Crystal record: RbNa5P2 (P3m1)

This crystal was modelled from RbK5P2 (P3m1; itself a constructed crystal) by replacing K by Na.

Method
Structure relaxed by r2SCAN in our DFT code. Relaxed separately: the hybrid HSE06 (VASP), PBEsol (our DFT code) and the machine-learned potential PET-OMat-S.

Computing times, on virtual CPUs of a shared AMD EPYC server
Method | k-points | One run
r2SCAN (our DFT code) | 7×7×3 | 46 s on 1 CPU
PBEsol (our DFT code) | 7×7×3 | 25 s on 1 CPU
RS-DDH (our DFT code) | 4×4×2 | 63 s on 1 CPU
HSE06 (VASP) | 4×4×2 | not given
PET-OMat-S | n/a | under 1 s on 1 CPU
One run is the wall time to compute the 8-atom cell from scratch, at fixed geometry with those k-points, plus any analysis of its bands, orbitals and charges, which differs between methods. One run of RS-DDH (our DFT code) leaves out the run for its permittivity. Semilocal runs correct the energies, forces and stresses of HSE06 (VASP) for a coarse k-mesh, and a single run's time leaves them out.

The formation energy's elemental references include orthorhombic P. The HSE06 k-mesh is coarse, which can put its gap about 0.05 eV off.

Structure
data_RbNa5P2
_symmetry_space_group_name_H-M 'P3m1'
_symmetry_Int_Tables_number 156
_cell_length_a 4.957
_cell_length_b 4.957
_cell_length_c 10.152
_cell_angle_alpha 90
_cell_angle_beta 90
_cell_angle_gamma 120
loop_
_atom_site_label
_atom_site_fract_x
_atom_site_fract_y
_atom_site_fract_z
P1 0 0 0.6516
P2 0.3333 0.6667 0.2123
Na1 0 0 0.345
Na2 0.3333 0.6667 0.487
Na3 0.3333 0.6667 0.7721
Na4 0.6667 0.3333 0.2185
Na5 0.6667 0.3333 0.6339
Rb1 0 0 0.0095

Properties
Property | r2SCAN | HSE06 | PBEsol | PET-OMat-S
Band gap (eV) | 0.43 | 0.61 | 0.08 | n/a
Formation energy (eV/atom) | −0.410 | −0.322 | −0.286 | −0.296
Volume per atom (Å³) | 27.00 | 26.98 | 26.55 | 27.77
Bulk modulus (GPa) | n/a | n/a | 18 | 16
Harmonic-mean electron mass (m_e) | 0.127 | 0.128 | n/a | n/a
Harmonic-mean hole mass (m_e) | 0.99 | 0.89 | n/a | n/a

In r2SCAN the gap is nearly direct; the valence edge is mainly P p; the conduction edge is mainly Na s and P s.

Stability
At 0 K, r2SCAN finds no imaginary vibration at the zone centre.